Relaxed crystal structures

Sr2TaO4 (I4/mmm), relaxed in r2SCAN:
{"group": "I4/mmm", "cell": {"a": 4.005, "c": 12.709}, "sites": [["Sr", "4e", 0, 0, 0.3529], ["Ta", "2a", 0, 0, 0], ["O", "4c", 0, 0.5, 0], ["O", "4e", 0, 0, 0.1627]]}
